Relaxed point defects in CuVO3 (R-3)

Each is one defect in a periodic cell, named by the atoms that it adds and removes. Nearby atoms may have rearranged, and its site needn't be the most stable one. Unless it was free, the lattice is the bulk crystal's, which may come from another functional.

One Cu vacancy (Cu25O78V26, net moment 1 μB), relaxed in r2SCAN:
129
Lattice="-2.4643 9.9595 4.6863 9.8574 -2.8456 4.6863 7.393 7.1139 -4.6863" pbc="T T T"
Cu 7.409 4.392 -2.027
Cu 5.028 8.461 -2.027
Cu 9.742 8.489 -2.027
O 4.272 4.234 -1.063
O 9.2 4.24 -1.069
O 11.448 5.851 -1.063
O 4 6.986 -1.069
O 8.978 10.116 -1.069
O 6.459 11.257 -1.063
O 6.51 5.826 -1.015
O 8.95 6.993 -1.015
O 6.719 8.523 -1.015
V 2.456 1.433 -0.314
V 4.94 5.697 -0.297
V 9.847 5.698 -0.297
V 14.781 5.679 -0.314
V 7.392 9.947 -0.297
V 4.941 14.23 -0.314
V 9.866 2.844 0.313
V 4.925 2.861 0.303
V 2.458 7.107 0.313
V 7.393 7.114 0.288
V 12.31 7.103 0.303
V 4.944 11.377 0.303
V 9.855 11.391 0.313
O 3.109 0.036 1.086
O 10.79 1.543 1.073
O 0.991 1.611 1.068
O 5.868 1.556 1.054
O 3.348 2.709 1.061
O 8.265 2.691 1.065
O 13.194 2.676 1.066
O 0.65 4.309 1.066
O 5.584 4.303 1.09
O 10.519 4.291 1.087
O 15.36 4.321 1.068
O 3.385 5.818 1.087
O 8.322 5.813 1.086
O 13.231 5.813 1.061
O 15.665 6.943 1.086
O 0.87 6.958 1.073
O 5.802 6.959 1.086
O 10.732 6.952 1.09
O 3.126 8.57 1.065
O 8.055 8.569 1.086
O 12.969 8.572 1.054
O 5.864 10.086 1.09
O 10.787 10.081 1.065
O 3.342 11.214 1.054
O 8.275 11.233 1.087
O 5.601 12.82 1.061
O 10.519 12.841 1.073
O 3.405 14.363 1.086
O 8.336 14.356 1.066
O 5.828 15.41 1.068
Cu 4.921 0.018 1.991
Cu 2.459 4.263 1.999
Cu 7.392 4.271 1.993
Cu 12.329 4.267 1.999
Cu 4.931 8.536 1.993
Cu 9.855 8.535 1.993
Cu 14.774 8.521 1.991
Cu 2.484 12.802 1.991
Cu 7.391 12.812 1.999
Cu 7.386 1.423 2.685
Cu 12.334 1.427 2.687
Cu -0.002 5.678 2.687
Cu 4.925 5.699 2.701
Cu 9.852 5.684 2.701
Cu 2.468 9.965 2.685
Cu 7.402 9.959 2.701
Cu 12.325 9.953 2.685
Cu 9.847 14.236 2.687
O 8.988 -1.269 3.624
O 6.461 -0.123 3.615
O 11.391 -0.124 3.587
O 4.236 1.392 3.588
O 9.19 1.389 3.604
O 6.506 2.999 3.609
O 11.447 2.996 3.617
O 3.99 4.148 3.609
O 8.918 4.138 3.619
O 11.663 5.649 3.609
O 1.8 5.662 3.617
O 6.729 5.659 3.619
O 13.927 7.241 3.588
O -0.874 7.271 3.587
O 4.054 7.281 3.619
O 8.985 7.266 3.619
O 1.536 8.42 3.604
O 6.466 8.417 3.619
O 11.4 8.404 3.609
O -0.664 9.925 3.624
O 4.273 9.939 3.609
O 9.207 9.922 3.619
O 14.127 9.925 3.615
O 1.592 11.54 3.615
O 6.526 11.544 3.609
O 11.453 11.533 3.604
O 4.016 12.709 3.588
O 8.932 12.683 3.617
O 13.856 12.686 3.624
O 11.662 14.195 3.587
V 4.906 2.83 4.359
V 9.85 2.827 4.372
V 2.452 7.129 4.372
V 7.393 7.114 4.381
V 12.346 7.102 4.359
V 4.926 11.409 4.359
V 9.877 11.385 4.372
V 9.864 -0.03 5.017
V 7.383 4.262 4.998
V -0.03 8.546 5.017
V 4.928 8.548 4.998
V 9.868 8.531 4.998
V 12.345 12.826 5.017
O 8.31 2.957 5.757
O 5.796 4.114 5.758
O 8.047 5.72 5.762
O 5.859 7.245 5.762
O 10.79 7.231 5.758
O 3.335 8.398 5.757
O 8.273 8.377 5.762
O 5.593 9.997 5.758
O 10.535 9.986 5.757
Cu 4.929 5.695 6.681
Cu 9.853 5.69 6.681
Cu 7.396 9.957 6.681
Cu 7.393 7.114 7.385

N in place of one O atom (Cu16NO47V16, charge +1), loosely relaxed in r2SCAN:
80
Lattice="-4.9287 -8.5367 0 -9.8574 0 0 -4.9287 -2.8456 -9.3726" pbc="T T T"
V -14.765 -8.535 -9.058
V -12.274 -4.26 -9.06
V -7.352 -4.273 -9.09
V -9.835 -8.528 -9.049
O -13.822 -9.834 -8.304
O -8.898 -9.846 -8.263
O -16.364 -8.686 -8.27
O -11.442 -8.699 -8.29
O -14.085 -7.071 -8.314
O -9.186 -7.063 -8.269
O -11.354 -5.571 -8.279
O -6.426 -5.576 -8.325
O -13.883 -4.44 -8.309
O -8.956 -4.422 -8.326
O -11.589 -2.833 -8.254
O -6.706 -2.8 -8.336
Cu -12.294 -7.112 -7.371
Cu -7.366 -7.101 -7.384
Cu -9.775 -2.881 -7.351
Cu -4.917 -2.849 -7.418
Cu -17.287 -9.964 -6.696
Cu -12.306 -9.916 -6.71
Cu -14.729 -5.685 -6.732
Cu -9.879 -5.668 -6.686
O -7.989 -5.754 -5.865
O -10.511 -10.021 -5.761
O -8.277 -8.379 -5.752
O -15.7 -7.178 -5.795
O -5.766 -4.1 -5.846
O -8.285 -2.903 -5.792
O -15.507 -9.966 -5.742
O -13.204 -8.373 -5.747
O -10.827 -7.256 -5.74
O -12.961 -5.74 -5.745
O -13.186 -2.978 -5.721
N -10.473 -4.369 -5.356
V -7.359 -4.242 -5.108
V -9.87 -8.545 -4.974
V -14.787 -8.406 -4.959
V -12.355 -4.314 -4.873
V -12.314 -7.126 -4.362
V -7.461 -7.079 -4.411
V -4.949 -2.836 -4.413
V -10.053 -2.598 -4.431
O -9.529 -4.419 -4.233
O -6.584 -3.051 -3.655
O -11.406 -8.433 -3.581
O -6.484 -8.346 -3.627
O -13.968 -7.258 -3.607
O -9.031 -7.263 -3.613
O -6.869 -5.561 -3.64
O -4.028 -4.179 -3.622
O -9.157 -1.374 -3.552
O -4.31 -1.393 -3.601
O -11.751 -5.677 -3.487
O -11.528 -2.867 -3.536
Cu -4.981 -5.667 -2.685
Cu -7.375 -1.456 -2.674
Cu -2.519 -1.323 -2.659
Cu -9.891 -5.705 -2.629
Cu -14.77 -8.515 -1.972
Cu -9.872 -8.535 -1.978
Cu -7.348 -4.31 -2.003
Cu -12.334 -4.297 -1.947
O -8.034 -8.575 -1.105
O -5.78 -6.933 -1.091
O -8.321 -5.804 -1.109
O -10.494 -4.313 -1.083
O -8.223 -2.725 -1.116
O -3.306 -2.697 -1.086
O -5.854 -1.553 -1.086
O -10.743 -1.526 -1.08
O -12.959 -8.577 -1.029
O -10.704 -6.963 -1.044
O -13.233 -5.813 -1.033
O -5.545 -4.321 -1.05
V -12.304 -7.109 -0.268
V -7.381 -7.108 -0.319
V -9.814 -2.844 -0.332
V -4.893 -2.838 -0.296

N in place of one O atom (Cu38NO113V38, charge -1), loosely relaxed in r2SCAN:
190
Lattice="7.393 9.9595 4.6863 12.3217 -1.4228 -4.6863 -4.9287 11.3823 -4.6863" pbc="T T T"
O 8.265 8.389 -8.295
O 5.613 10.004 -8.294
O 8.346 11.5 -8.3
Cu 7.408 9.962 -7.365
Cu 7.393 7.114 -6.69
Cu 4.925 11.38 -6.691
Cu 9.864 11.388 -6.684
O 8.996 4.434 -5.76
O 6.456 5.584 -5.754
O 4.264 7.077 -5.759
O 9.192 7.085 -5.761
O 1.601 8.692 -5.755
O 6.529 8.692 -5.76
O 11.459 8.695 -5.758
O 3.998 9.844 -5.755
O 8.927 9.85 -5.759
O 6.727 11.347 -5.762
O 11.66 11.347 -5.759
O 4.071 12.963 -5.757
O 8.992 12.967 -5.768
O 6.461 14.117 -5.764
O 11.388 14.116 -5.763
O 9.194 15.614 -5.756
O 11.388 5.586 -5.737
O 1.798 11.345 -5.747
V 7.397 4.268 -4.983
V 12.339 4.255 -4.976
V -0.001 8.533 -4.978
V 4.931 8.537 -4.978
V 9.861 8.538 -4.979
V 2.473 12.806 -4.977
V 7.395 12.81 -4.985
V 12.324 12.812 -4.981
V 9.867 17.079 -4.982
V 12.302 1.375 -4.427
V 4.934 5.692 -4.387
V 9.867 5.691 -4.383
V -2.459 9.967 -4.384
V 2.463 9.96 -4.382
V 7.395 9.963 -4.39
V 12.328 9.966 -4.386
V 4.931 14.235 -4.387
V 9.86 14.236 -4.391
V 12.317 18.527 -4.4
O 8.291 0.119 -3.55
O 10.72 1.254 -3.6
O 8.061 2.892 -3.608
O 12.977 2.909 -3.645
O 5.863 4.387 -3.606
O 10.787 4.389 -3.595
O 3.33 5.531 -3.605
O 8.264 5.543 -3.605
O 13.204 5.553 -3.597
O 0.664 7.143 -3.606
O 5.593 7.157 -3.606
O 10.521 7.164 -3.603
O -1.527 8.654 -3.608
O 3.399 8.651 -3.605
O 8.328 8.658 -3.607
O 13.261 8.658 -3.608
O 0.868 9.798 -3.598
O 5.797 9.806 -3.607
O 10.728 9.809 -3.607
O -1.785 11.421 -3.603
O 3.134 11.422 -3.606
O 8.061 11.427 -3.614
O 12.994 11.428 -3.608
O 0.95 12.928 -3.599
O 5.868 12.928 -3.609
O 10.795 12.927 -3.611
O -1.575 14.079 -3.598
O 3.336 14.079 -3.605
O 8.26 14.076 -3.61
O 13.188 14.082 -3.609
O 5.596 15.698 -3.608
O 10.525 15.692 -3.605
O 15.456 15.694 -3.606
O 8.326 17.194 -3.608
O 13.265 17.202 -3.625
O 10.726 18.335 -3.605
Cu 4.943 2.838 -2.694
Cu 9.86 2.848 -2.684
Cu 14.763 2.85 -2.703
Cu -2.455 7.12 -2.679
Cu 2.467 7.117 -2.688
Cu 7.396 7.12 -2.689
Cu 12.326 7.124 -2.686
Cu 0.008 11.387 -2.683
Cu 4.935 11.388 -2.697
Cu 9.861 11.389 -2.7
Cu 14.795 11.389 -2.679
Cu 2.472 15.662 -2.684
Cu 7.396 15.657 -2.686
Cu 12.329 15.668 -2.693
Cu 9.849 19.905 -2.677
Cu 4.939 0.002 -2.005
Cu 2.481 4.282 -2.008
Cu 7.401 4.276 -1.997
Cu 12.331 4.266 -2.007
Cu -0.002 8.53 -1.988
Cu 4.935 8.541 -1.991
Cu 9.867 8.538 -1.991
Cu 14.814 8.538 -1.988
Cu 2.463 12.81 -1.995
Cu 7.4 12.81 -1.997
Cu 12.329 12.813 -1.995
Cu 17.234 12.811 -2.004
Cu 0.003 17.071 -2.001
Cu 4.933 17.081 -1.996
Cu 9.856 17.071 -1.99
O 4.097 1.58 -1.07
O 6.476 2.734 -1.072
O 1.609 2.759 -1.065
O 4.282 4.232 -1.078
O 9.195 4.236 -1.069
O -0.684 4.27 -1.086
O 11.461 5.849 -1.076
O 16.384 5.836 -1.079
O 1.61 5.865 -1.081
O 6.536 5.855 -1.075
O 4.006 7.002 -1.075
O 8.929 7.007 -1.071
O 13.861 7.003 -1.073
O 1.803 8.503 -1.075
O 6.736 8.501 -1.075
O 11.669 8.5 -1.072
O 16.615 8.472 -1.067
O 4.063 10.122 -1.086
O 8.999 10.115 -1.091
O 13.936 10.109 -1.081
O 1.531 11.27 -1.075
O 6.464 11.272 -1.091
O 11.394 11.266 -1.088
O 16.302 11.274 -1.062
O 4.262 12.774 -1.091
O 9.203 12.769 -1.09
O 14.124 12.786 -1.083
O 1.6 14.391 -1.075
O 6.529 14.389 -1.08
O 11.457 14.388 -1.077
O 3.995 15.544 -1.078
O 8.923 15.533 -1.063
O 1.804 17.038 -1.077
O 6.731 17.033 -1.073
O 4.068 18.661 -1.073
O 6.47 19.806 -1.072
V 2.493 1.441 -0.295
V 4.937 5.695 -0.298
V 9.863 5.7 -0.294
V 2.468 9.962 -0.296
V 7.401 9.972 -0.303
V 12.343 9.97 -0.299
V 17.354 9.976 -0.327
V 4.927 14.232 -0.303
V 9.862 14.222 -0.294
V 2.462 18.505 -0.299
V 4.945 2.852 0.302
V 2.47 7.119 0.301
V 7.398 7.131 0.302
V 12.324 7.119 0.298
V 4.925 11.387 0.281
V 9.873 11.38 0.283
V 14.828 11.357 0.308
V 7.395 15.635 0.309
V 2.466 15.662 0.298
O 8.271 11.236 1.041
O 5.606 4.319 1.078
O 3.404 5.807 1.074
O 8.33 5.82 1.08
O 5.799 6.971 1.078
O 10.723 6.966 1.081
O 3.14 8.586 1.071
O 8.059 8.592 1.083
O 12.99 8.578 1.08
O 5.863 10.088 1.059
O 10.793 10.078 1.072
O 3.333 11.231 1.073
O 13.186 11.224 1.055
O 10.534 12.845 1.065
O 5.582 12.853 1.057
O 3.397 14.349 1.07
O 8.308 14.313 1.086
O 5.792 15.499 1.075
Cu 4.938 8.55 1.998
Cu 9.856 8.55 2.009
Cu 7.36 12.757 2.053
Cu 7.371 10.024 2.737
N 6.567 11.596 3.546
O 6.472 8.422 3.6
O 9.21 9.936 3.612

N in place of one O atom (Cu38NO113V38, atomic moments summing to 1.1 μB), loosely relaxed in r2SCAN:
190
Lattice="7.393 9.9595 4.6863 12.3217 -1.4228 -4.6863 -4.9287 11.3823 -4.6863" pbc="T T T"
O 8.267 8.39 -8.291
O 5.612 10.014 -8.31
O 8.348 11.499 -8.289
Cu 7.405 9.961 -7.366
Cu 7.394 7.119 -6.683
Cu 4.931 11.382 -6.69
Cu 9.864 11.388 -6.681
O 8.994 4.437 -5.759
O 6.456 5.585 -5.756
O 4.265 7.074 -5.756
O 9.196 7.087 -5.754
O 1.6 8.687 -5.751
O 6.531 8.695 -5.76
O 11.462 8.695 -5.753
O 3.999 9.845 -5.76
O 8.929 9.849 -5.757
O 6.731 11.349 -5.762
O 11.661 11.347 -5.759
O 4.075 12.964 -5.756
O 8.996 12.97 -5.765
O 6.463 14.119 -5.763
O 11.391 14.119 -5.761
O 9.197 15.619 -5.757
O 11.392 5.582 -5.73
O 1.804 11.343 -5.749
V 7.394 4.274 -4.982
V 12.351 4.256 -4.972
V 0.002 8.529 -4.969
V 4.932 8.539 -4.979
V 9.863 8.541 -4.975
V 2.479 12.805 -4.978
V 7.399 12.812 -4.985
V 12.322 12.811 -4.982
V 9.867 17.082 -4.981
V 12.31 1.378 -4.405
V 4.931 5.696 -4.381
V 9.873 5.69 -4.375
V -2.452 9.964 -4.375
V 2.465 9.959 -4.379
V 7.398 9.965 -4.386
V 12.327 9.965 -4.383
V 4.936 14.236 -4.381
V 9.861 14.239 -4.387
V 12.32 18.524 -4.399
O 8.305 0.126 -3.57
O 10.73 1.254 -3.598
O 8.065 2.894 -3.6
O 12.984 2.912 -3.639
O 5.863 4.386 -3.606
O 10.794 4.387 -3.587
O 3.326 5.525 -3.598
O 8.263 5.541 -3.606
O 13.208 5.553 -3.599
O 0.661 7.132 -3.59
O 5.594 7.156 -3.602
O 10.525 7.16 -3.594
O -1.527 8.649 -3.597
O 3.403 8.652 -3.603
O 8.33 8.66 -3.602
O 13.264 8.658 -3.606
O 0.871 9.793 -3.593
O 5.798 9.805 -3.608
O 10.73 9.81 -3.603
O -1.78 11.42 -3.597
O 3.138 11.42 -3.604
O 8.061 11.429 -3.61
O 12.99 11.43 -3.606
O 0.954 12.925 -3.597
O 5.873 12.929 -3.605
O 10.793 12.927 -3.612
O -1.569 14.076 -3.596
O 3.341 14.078 -3.602
O 8.263 14.081 -3.608
O 13.186 14.083 -3.601
O 5.601 15.697 -3.602
O 10.526 15.697 -3.603
O 15.455 15.694 -3.602
O 8.332 17.197 -3.601
O 13.264 17.206 -3.621
O 10.73 18.346 -3.609
Cu 4.948 2.842 -2.688
Cu 9.862 2.847 -2.682
Cu 14.775 2.851 -2.698
Cu -2.469 7.123 -2.662
Cu 2.469 7.117 -2.686
Cu 7.4 7.12 -2.685
Cu 12.331 7.122 -2.682
Cu 0.013 11.384 -2.68
Cu 4.939 11.386 -2.696
Cu 9.864 11.39 -2.695
Cu 14.792 11.396 -2.674
Cu 2.478 15.661 -2.68
Cu 7.401 15.657 -2.675
Cu 12.328 15.67 -2.691
Cu 9.859 19.915 -2.678
Cu 4.943 -0.004 -2
Cu 2.493 4.275 -2.005
Cu 7.403 4.277 -1.996
Cu 12.335 4.273 -2.002
Cu -0.002 8.528 -1.981
Cu 4.939 8.541 -1.991
Cu 9.87 8.541 -1.986
Cu 14.811 8.543 -1.991
Cu 2.463 12.812 -1.994
Cu 7.403 12.813 -1.995
Cu 12.329 12.812 -1.995
Cu 17.236 12.799 -2.017
Cu 0.007 17.076 -1.997
Cu 4.937 17.081 -1.992
Cu 9.854 17.069 -1.985
O 4.104 1.578 -1.072
O 6.482 2.737 -1.066
O 1.62 2.763 -1.051
O 4.292 4.231 -1.073
O 9.199 4.239 -1.064
O -0.677 4.265 -1.085
O 16.389 5.847 -1.077
O 1.612 5.857 -1.083
O 6.542 5.857 -1.071
O 11.465 5.853 -1.07
O 4.009 7.003 -1.073
O 8.934 7.009 -1.065
O 13.862 7.007 -1.073
O 1.806 8.503 -1.073
O 6.741 8.505 -1.072
O 11.673 8.506 -1.071
O 16.62 8.491 -1.083
O 4.067 10.121 -1.081
O 9.008 10.119 -1.079
O 13.943 10.122 -1.081
O 1.534 11.272 -1.074
O 6.467 11.272 -1.09
O 11.401 11.272 -1.082
O 16.338 11.297 -1.062
O 4.263 12.771 -1.093
O 9.207 12.766 -1.089
O 14.13 12.785 -1.078
O 1.6 14.394 -1.072
O 6.526 14.388 -1.071
O 11.454 14.385 -1.076
O 3.998 15.545 -1.074
O 1.806 17.039 -1.07
O 6.729 17.023 -1.055
O 4.071 18.661 -1.069
O 6.471 19.8 -1.064
O 8.92 15.531 -1.046
V 2.507 1.439 -0.294
V 4.944 5.697 -0.295
V 9.867 5.7 -0.29
V 2.467 9.963 -0.296
V 7.405 9.972 -0.3
V 12.347 9.971 -0.3
V 17.361 9.977 -0.345
V 4.924 14.228 -0.307
V 9.866 14.217 -0.294
V 2.468 18.508 -0.297
V 4.953 2.853 0.307
V 2.477 7.121 0.304
V 7.404 7.132 0.308
V 12.328 7.12 0.304
V 4.925 11.376 0.283
V 9.877 11.38 0.293
V 14.825 11.369 0.316
V 7.386 15.629 0.329
V 2.459 15.664 0.306
O 5.613 4.319 1.084
O 3.408 5.808 1.078
O 8.336 5.821 1.087
O 5.804 6.97 1.081
O 10.731 6.967 1.087
O 3.144 8.585 1.076
O 8.065 8.593 1.087
O 12.996 8.583 1.081
O 5.865 10.084 1.06
O 10.8 10.08 1.08
O 3.336 11.235 1.075
O 8.274 11.242 1.051
O 13.194 11.233 1.061
O 5.583 12.847 1.058
O 10.533 12.849 1.072
O 3.392 14.341 1.071
O 8.292 14.292 1.092
O 5.779 15.482 1.103
Cu 4.944 8.549 1.998
Cu 9.863 8.548 2.012
Cu 7.362 12.781 2.077
Cu 7.385 10.02 2.74
N 6.597 11.601 3.538
O 6.476 8.421 3.601
O 9.217 9.936 3.619

Sb in place of one V atom (Cu16O48SbV15), loosely relaxed in r2SCAN:
80
Lattice="-4.9287 -8.5367 0 -9.8574 0 0 -4.9287 -2.8456 -9.3726" pbc="T T T"
V -14.786 -8.538 -9.074
V -9.845 -8.53 -9.072
V -12.317 -4.282 -9.072
V -7.402 -4.262 -9.069
O -13.844 -9.832 -8.288
O -8.907 -9.838 -8.293
O -16.379 -8.699 -8.289
O -11.445 -8.692 -8.295
O -14.125 -7.071 -8.301
O -9.184 -7.067 -8.295
O -11.388 -5.582 -8.288
O -6.467 -5.57 -8.296
O -13.922 -4.44 -8.293
O -8.996 -4.417 -8.287
O -11.658 -2.813 -8.301
O -6.732 -2.794 -8.297
Cu -4.92 -2.844 -7.478
Cu -12.317 -7.129 -7.386
Cu -7.381 -7.106 -7.386
Cu -9.866 -2.83 -7.392
Cu -17.254 -9.97 -6.696
Cu -12.325 -9.961 -6.693
Cu -14.79 -5.692 -6.697
Cu -9.86 -5.694 -6.716
O -15.466 -9.996 -5.757
O -13.185 -8.389 -5.761
O -8.238 -8.367 -5.795
O -15.713 -7.219 -5.762
O -10.788 -7.222 -5.792
O -12.986 -5.758 -5.784
O -8.068 -5.738 -5.783
O -10.717 -4.116 -5.797
O -8.353 -2.951 -5.792
O -10.522 -9.971 -5.722
O -5.827 -4.126 -5.726
O -13.236 -2.985 -5.734
V -14.79 -8.534 -4.976
V -9.801 -8.434 -4.968
V -12.258 -4.364 -4.97
V -7.511 -4.273 -4.967
Sb -4.929 -2.846 -4.456
V -12.347 -7.152 -4.402
V -7.356 -7.116 -4.404
V -9.873 -2.811 -4.405
O -11.622 -5.665 -3.657
O -11.402 -8.403 -3.612
O -6.456 -8.423 -3.609
O -13.928 -7.272 -3.604
O -8.997 -7.243 -3.645
O -6.738 -5.669 -3.616
O -8.949 -4.168 -3.646
O -3.91 -4.221 -3.555
O -11.433 -3 -3.612
O -6.631 -3.037 -3.556
O -9.195 -1.375 -3.614
O -4.241 -1.273 -3.562
Cu -9.855 -5.687 -2.677
Cu -4.956 -5.713 -2.658
Cu -7.405 -1.382 -2.66
Cu -2.425 -1.428 -2.658
Cu -14.79 -8.537 -1.982
Cu -9.869 -8.525 -1.98
Cu -12.306 -4.263 -1.982
Cu -7.392 -4.289 -1.979
O -12.982 -8.585 -1.078
O -8.062 -8.559 -1.056
O -10.707 -6.968 -1.078
O -5.785 -6.947 -1.082
O -13.237 -5.808 -1.068
O -8.322 -5.788 -1.083
O -10.539 -4.313 -1.071
O -5.576 -4.312 -1.057
O -8.269 -2.697 -1.074
O -3.333 -2.672 -1.065
O -10.802 -1.536 -1.082
O -5.872 -1.545 -1.063
V -12.315 -7.117 -0.301
V -7.388 -7.099 -0.298
V -9.862 -2.843 -0.3
V -4.925 -2.841 -0.292

Sb in place of one V atom (Cu16O48SbV15, charge +2), loosely relaxed in r2SCAN:
80
Lattice="-4.9287 -8.5367 0 -9.8574 0 0 -4.9287 -2.8456 -9.3726" pbc="T T T"
V -14.781 -8.55 -9.067
V -9.823 -8.523 -9.051
V -12.319 -4.294 -9.058
V -7.396 -4.25 -9.052
O -8.892 -9.852 -8.29
O -13.837 -9.83 -8.287
O -16.373 -8.711 -8.3
O -11.428 -8.689 -8.291
O -14.135 -7.074 -8.314
O -9.16 -7.067 -8.282
O -11.383 -5.59 -8.286
O -6.463 -5.565 -8.296
O -13.925 -4.448 -8.296
O -8.992 -4.412 -8.279
O -11.659 -2.824 -8.301
O -6.719 -2.781 -8.291
Cu -4.919 -2.855 -7.461
Cu -12.333 -7.125 -7.392
Cu -7.364 -7.114 -7.379
Cu -9.865 -2.828 -7.385
Cu -17.273 -9.97 -6.71
Cu -12.304 -9.955 -6.712
Cu -14.798 -5.682 -6.706
Cu -9.849 -5.696 -6.725
O -15.485 -10 -5.772
O -13.193 -8.39 -5.773
O -8.242 -8.369 -5.791
O -15.728 -7.213 -5.77
O -10.785 -7.221 -5.801
O -12.997 -5.76 -5.795
O -8.065 -5.73 -5.781
O -10.727 -4.117 -5.804
O -8.353 -2.941 -5.805
O -10.524 -9.972 -5.691
O -5.828 -4.118 -5.702
O -13.248 -2.986 -5.708
V -14.801 -8.54 -5
V -9.801 -8.426 -4.981
V -12.265 -4.374 -4.987
V -7.519 -4.259 -4.981
V -12.358 -7.162 -4.398
V -7.36 -7.106 -4.389
V -9.895 -2.812 -4.401
Sb -4.939 -2.849 -4.417
O -11.63 -5.676 -3.675
O -8.966 -4.169 -3.666
O -11.415 -8.41 -3.615
O -6.458 -8.42 -3.611
O -13.937 -7.285 -3.608
O -9.004 -7.234 -3.646
O -6.745 -5.664 -3.599
O -11.449 -3.009 -3.608
O -9.214 -1.375 -3.629
O -3.921 -4.24 -3.517
O -6.654 -3.028 -3.519
O -4.236 -1.268 -3.525
Cu -9.867 -5.671 -2.676
Cu -7.419 -1.368 -2.651
Cu -4.956 -5.721 -2.637
Cu -2.428 -1.414 -2.647
Cu -14.785 -8.545 -1.995
Cu -9.866 -8.54 -2
Cu -7.376 -4.304 -2
Cu -12.298 -4.249 -2.008
O -12.977 -8.597 -1.092
O -10.688 -6.988 -1.089
O -5.765 -6.933 -1.09
O -13.21 -5.809 -1.066
O -8.306 -5.772 -1.082
O -10.55 -4.319 -1.089
O -8.272 -2.709 -1.078
O -3.324 -2.656 -1.06
O -10.801 -1.526 -1.087
O -5.864 -1.547 -1.062
O -8.051 -8.542 -1.046
O -5.556 -4.31 -1.044
V -12.302 -7.13 -0.319
V -7.368 -7.085 -0.313
V -9.869 -2.851 -0.323
V -4.916 -2.831 -0.297

Sb in place of one V atom (Cu16O48SbV15, charge +1, atomic moments summing to 1.1 μB), loosely relaxed in r2SCAN:
80
Lattice="-4.9287 -8.5367 0 -9.8574 0 0 -4.9287 -2.8456 -9.3726" pbc="T T T"
V -14.787 -8.539 -9.07
V -9.838 -8.523 -9.06
V -12.322 -4.283 -9.066
V -7.402 -4.252 -9.059
O -13.843 -9.828 -8.29
O -8.903 -9.84 -8.292
O -16.377 -8.699 -8.293
O -11.44 -8.688 -8.291
O -14.131 -7.07 -8.306
O -9.179 -7.063 -8.288
O -11.389 -5.581 -8.285
O -6.468 -5.562 -8.293
O -13.927 -4.44 -8.295
O -8.999 -4.411 -8.285
O -11.662 -2.813 -8.297
O -6.727 -2.783 -8.295
Cu -4.919 -2.847 -7.475
Cu -12.328 -7.127 -7.389
Cu -7.376 -7.109 -7.386
Cu -9.867 -2.825 -7.392
Cu -17.266 -9.974 -6.701
Cu -12.317 -9.961 -6.702
Cu -14.8 -5.689 -6.699
Cu -9.862 -5.696 -6.717
O -15.476 -10.003 -5.764
O -13.191 -8.393 -5.765
O -8.247 -8.377 -5.794
O -15.727 -7.223 -5.767
O -10.793 -7.228 -5.797
O -12.998 -5.76 -5.788
O -8.071 -5.739 -5.787
O -10.725 -4.12 -5.801
O -8.353 -2.95 -5.797
O -10.53 -9.978 -5.7
O -5.828 -4.129 -5.709
O -13.243 -2.99 -5.717
V -14.799 -8.54 -4.987
V -9.805 -8.435 -4.975
V -12.262 -4.373 -4.979
V -7.518 -4.272 -4.977
V -12.355 -7.161 -4.401
V -7.362 -7.117 -4.401
Sb -4.932 -2.855 -4.438
V -9.888 -2.812 -4.405
O -11.627 -5.674 -3.667
O -8.96 -4.173 -3.658
O -11.411 -8.41 -3.61
O -6.46 -8.425 -3.61
O -13.935 -7.283 -3.606
O -9.004 -7.241 -3.648
O -6.745 -5.673 -3.611
O -11.445 -3.009 -3.606
O -9.209 -1.379 -3.618
O -3.92 -4.24 -3.523
O -6.647 -3.038 -3.53
O -4.244 -1.278 -3.537
Cu -9.865 -5.681 -2.677
Cu -7.423 -1.377 -2.657
Cu -2.429 -1.42 -2.652
Cu -4.963 -5.725 -2.645
Cu -14.789 -8.537 -1.983
Cu -9.872 -8.533 -1.995
Cu -7.388 -4.292 -1.993
Cu -12.308 -4.249 -2.001
O -12.982 -8.585 -1.083
O -8.061 -8.546 -1.053
O -10.698 -6.977 -1.085
O -5.775 -6.933 -1.091
O -13.224 -5.802 -1.065
O -8.317 -5.771 -1.084
O -10.559 -4.313 -1.076
O -5.572 -4.307 -1.051
O -8.277 -2.697 -1.074
O -3.334 -2.66 -1.063
O -10.81 -1.528 -1.087
O -5.873 -1.543 -1.063
V -12.311 -7.12 -0.307
V -7.382 -7.086 -0.307
V -9.871 -2.842 -0.308
V -4.925 -2.833 -0.291
